Relaxed structures: Fm-3m Pt(100) on Fd-3m La2Sn2O7(100)

8 cells of Pt(100) on 1 of La2Sn2O7(100), with [010] along [011]; the film is strained by −3.8% and −3.8% in the plane and +5.3% along its normal. The learned potential PET-MAD placed the film on the substrate, for up to three pairs of terminations. DFT then relaxed up to 6 Å on each side of the interface, with the rest of the substrate held and the rest of the film rigid, and the same atoms of each slab alone.

The interface (La14O49Pt48Sn14), relaxed in r2SCAN+rVV10:
125
Lattice="7.5693 0 0 0 7.5693 0 0 0 46.08" pbc="T T F"
O 2.371 5.312 6.828
La 0.355 5.143 8.044
Sn 3.703 5.51 8.213
O 5.357 4.564 8.795
O 4.165 7.289 8.9
O 0.045 7.038 9.072
O 2.5 2.347 9.408
O 2.227 5.332 9.535
O 0.009 3.722 9.902
La 2.046 0.318 10.201
La 5.886 7.566 10.531
Sn 1.935 3.702 10.738
Sn 5.741 3.844 10.709
O 3.889 3.81 11.532
O 3.84 0.027 11.82
O 6.057 2.164 11.789
O 6.036 5.465 11.834
O 1.599 2.163 12.022
O 1.573 5.165 12.103
O 0.005 0 12.434
La 3.709 5.725 13.219
La 3.775 1.84 13.27
Sn 0.015 1.865 13.29
Sn 0.011 5.699 13.284
O 0 3.785 14.124
O 1.554 1.554 14.602
O 6.015 1.554 14.602
O 3.785 3.785 14.602
O 1.554 6.015 14.602
O 6.015 6.015 14.602
O 3.785 0 15.08
Sn 1.892 0 15.941
Sn 5.677 0 15.941
La 1.892 3.785 15.941
La 5.677 3.785 15.941
O 0 0 16.801
O 2.23 1.554 17.279
O 5.339 1.554 17.279
O 0 3.785 17.279
O 2.23 6.015 17.279
O 5.339 6.015 17.279
O 3.785 3.785 17.757
La 0 1.892 18.617
Sn 3.785 1.892 18.617
La 0 5.677 18.617
Sn 3.785 5.677 18.617
O 3.785 0 19.477
O 0 0 19.955
O 2.23 2.23 19.955
O 5.339 2.23 19.955
O 2.23 5.339 19.955
O 5.339 5.339 19.955
O 0 3.785 20.433
La 1.943 0.06 21.276
La 5.626 0.084 21.317
Sn 1.916 3.771 21.261
Sn 5.657 3.762 21.288
O 3.779 3.792 22.096
O 1.601 2.215 22.556
O 6.101 2.236 22.616
O 3.768 0.004 22.708
O 5.891 5.342 22.677
O 1.606 5.372 22.666
O 7.528 7.531 23.001
Sn 7.524 5.668 23.759
Sn 0.101 1.848 23.892
La 3.727 5.521 23.924
La 3.576 1.724 24.415
O 0.149 3.825 24.566
O 1.524 1.249 25.143
O 6.199 1.582 25.395
O 4.274 3.825 25.355
O 4.188 7.157 25.55
O 6.863 6.066 25.63
La 6.212 3.795 26.33
Sn 5.832 7.555 26.555
O 4.352 1.526 27.517
Pt 3.256 0.526 28.843
Pt 7.183 0.571 28.825
Pt 5.246 6.242 28.941
Pt 1.439 2.498 29.027
Pt 5.282 2.485 29.019
Pt 3.351 4.365 29.027
Pt 1.433 6.222 29.02
Pt 7.143 4.375 29.143
Pt 1.464 0.582 30.979
Pt 5.235 0.563 31.028
Pt 3.349 2.438 31.04
Pt 7.114 2.423 31.044
Pt 3.371 6.29 30.992
Pt 7.128 6.29 31.038
Pt 1.483 4.362 31.073
Pt 5.218 4.358 31.06
Pt 3.35 0.57 33.092
Pt 7.144 0.57 33.096
Pt 1.454 2.469 33.09
Pt 5.244 2.461 33.104
Pt 3.349 4.368 33.099
Pt 7.135 4.361 33.088
Pt 1.46 6.256 33.078
Pt 5.249 6.251 33.095
Pt 1.461 0.573 35.145
Pt 5.246 0.573 35.145
Pt 3.353 2.465 35.145
Pt 7.138 2.465 35.145
Pt 1.461 4.358 35.145
Pt 5.246 4.358 35.145
Pt 3.353 6.25 35.145
Pt 7.138 6.25 35.145
Pt 3.351 0.571 37.211
Pt 7.135 0.571 37.211
Pt 1.458 2.463 37.211
Pt 5.243 2.463 37.211
Pt 3.351 4.356 37.211
Pt 7.135 4.356 37.211
Pt 1.458 6.248 37.211
Pt 5.243 6.248 37.211
Pt 1.456 0.571 39.233
Pt 5.241 0.571 39.233
Pt 3.348 2.463 39.233
Pt 7.133 2.463 39.233
Pt 1.456 4.355 39.233
Pt 5.241 4.355 39.233
Pt 3.348 6.247 39.233
Pt 7.133 6.247 39.233

The strained slab of Fm-3m Pt(100) alone (Pt48), relaxed in r2SCAN+rVV10:
48
Lattice="7.5693 0 0 0 7.5693 0 0 0 24" pbc="T T F"
Pt 3.357 0.583 6.887
Pt 7.14 0.582 6.887
Pt 1.464 2.474 6.887
Pt 5.249 2.475 6.887
Pt 3.355 4.367 6.887
Pt 7.142 4.367 6.887
Pt 1.464 6.26 6.887
Pt 5.248 6.259 6.887
Pt 1.465 0.582 8.912
Pt 5.249 0.582 8.912
Pt 3.357 2.474 8.912
Pt 7.142 2.475 8.912
Pt 1.465 4.367 8.912
Pt 5.249 4.367 8.911
Pt 3.357 6.259 8.912
Pt 7.142 6.259 8.912
Pt 3.359 0.582 10.972
Pt 7.143 0.582 10.972
Pt 1.466 2.474 10.972
Pt 5.251 2.475 10.972
Pt 3.358 4.367 10.972
Pt 7.143 4.367 10.972
Pt 1.466 6.259 10.972
Pt 5.251 6.259 10.972
Pt 1.467 0.582 13.026
Pt 5.252 0.582 13.026
Pt 3.359 2.474 13.026
Pt 7.144 2.474 13.026
Pt 1.467 4.366 13.026
Pt 5.252 4.366 13.026
Pt 3.359 6.259 13.026
Pt 7.144 6.259 13.026
Pt 3.357 0.58 15.093
Pt 7.141 0.58 15.093
Pt 1.464 2.472 15.093
Pt 5.249 2.472 15.093
Pt 3.357 4.365 15.093
Pt 7.141 4.365 15.093
Pt 1.464 6.257 15.093
Pt 5.249 6.257 15.093
Pt 1.462 0.579 17.114
Pt 5.247 0.579 17.114
Pt 3.354 2.472 17.114
Pt 7.139 2.472 17.114
Pt 1.462 4.364 17.114
Pt 5.247 4.364 17.114
Pt 3.354 6.256 17.114
Pt 7.139 6.256 17.114

The interface (La14O49Pt48Sn14), relaxed in r2SCAN+rVV10:
125
Lattice="7.5693 0 0 0 7.5693 0 0 0 46.08" pbc="T T F"
O 2.099 5.888 6.666
O 5.457 5.877 6.657
La 7.564 5.438 7.504
Sn 3.781 5.92 7.675
O 3.782 0.034 8.857
O 7.566 7.157 9.01
O 2.341 5.162 9.146
O 5.231 5.166 9.145
O 0 3.719 9.598
La 1.871 7.433 10.23
La 5.694 7.432 10.231
Sn 1.823 3.87 10.537
Sn 5.745 3.87 10.535
O 3.784 3.662 11.265
O 1.549 2.185 11.626
O 6.021 2.187 11.626
O 3.783 7.54 11.736
O 1.559 5.381 11.821
O 6.011 5.38 11.819
O 7.566 0.009 12.252
La 3.784 1.853 13.033
Sn 0 1.873 13.059
Sn 0 5.726 13.125
La 3.785 5.713 13.093
O 0 3.785 13.935
O 1.554 1.554 14.413
O 6.015 1.554 14.413
O 3.785 3.785 14.413
O 1.554 6.015 14.413
O 6.015 6.015 14.413
O 3.785 0 14.891
Sn 1.892 0 15.751
Sn 5.677 0 15.751
La 1.892 3.785 15.751
La 5.677 3.785 15.751
O 0 0 16.611
O 2.23 1.554 17.089
O 5.339 1.554 17.089
O 0 3.785 17.089
O 2.23 6.015 17.089
O 5.339 6.015 17.089
O 3.785 3.785 17.567
La 0 1.892 18.427
Sn 3.785 1.892 18.427
La 0 5.677 18.427
Sn 3.785 5.677 18.427
O 3.785 0 19.287
O 0 0 19.765
O 2.23 2.23 19.765
O 5.339 2.23 19.765
O 2.23 5.339 19.765
O 5.339 5.339 19.765
O 0 3.785 20.243
La 1.939 0 21.118
La 5.635 0 21.073
Sn 1.918 3.784 21.108
Sn 5.632 3.784 21.069
O 3.777 3.784 21.898
O 3.809 -0.001 22.401
O 5.976 2.217 22.397
O 5.976 5.351 22.397
O 1.619 2.211 22.523
O 1.62 5.357 22.523
O 0.1 0 22.898
Sn 7.517 1.94 23.636
Sn 7.518 5.629 23.635
La 3.868 1.902 23.928
La 3.868 5.666 23.928
O 0.182 3.785 24.475
O 4.471 3.784 24.875
O 3.999 -0.001 25.154
O 6.476 1.489 25.245
O 6.476 6.079 25.243
La 6.116 3.784 26.447
Sn 5.556 7.568 26.495
O 4.682 1.868 27.048
O 4.681 5.698 27.048
Pt 4.432 1.93 28.997
Pt 4.43 5.626 28.996
Pt 6.433 7.564 28.979
Pt 0.677 1.873 29.204
Pt 0.677 5.684 29.203
Pt 2.534 3.778 29.284
Pt 2.592 7.563 29.253
Pt 6.404 3.779 29.369
Pt 6.36 1.847 31.243
Pt 2.648 1.865 31.217
Pt 4.502 3.779 31.23
Pt 2.648 5.692 31.217
Pt 6.36 5.711 31.242
Pt 0.694 7.563 31.232
Pt 4.524 7.563 31.158
Pt 0.718 3.779 31.281
Pt 0.737 1.881 33.299
Pt 4.514 1.887 33.31
Pt 2.623 3.778 33.265
Pt 6.416 3.778 33.296
Pt 0.738 5.676 33.299
Pt 4.514 5.67 33.31
Pt 2.627 7.563 33.275
Pt 6.402 7.563 33.283
Pt 2.629 1.885 35.348
Pt 6.414 1.885 35.348
Pt 0.737 3.777 35.348
Pt 4.522 3.777 35.348
Pt 2.629 5.67 35.348
Pt 6.414 5.67 35.348
Pt 0.737 7.562 35.348
Pt 4.522 7.562 35.348
Pt 0.734 1.883 37.414
Pt 4.519 1.883 37.414
Pt 2.627 3.776 37.414
Pt 6.412 3.776 37.414
Pt 0.734 5.668 37.414
Pt 4.519 5.668 37.414
Pt 2.627 7.56 37.414
Pt 6.412 7.56 37.414
Pt 2.624 1.882 39.435
Pt 6.409 1.882 39.435
Pt 0.732 3.775 39.435
Pt 4.517 3.775 39.435
Pt 2.624 5.667 39.435
Pt 6.409 5.667 39.435
Pt 0.732 7.559 39.435
Pt 4.517 7.559 39.435
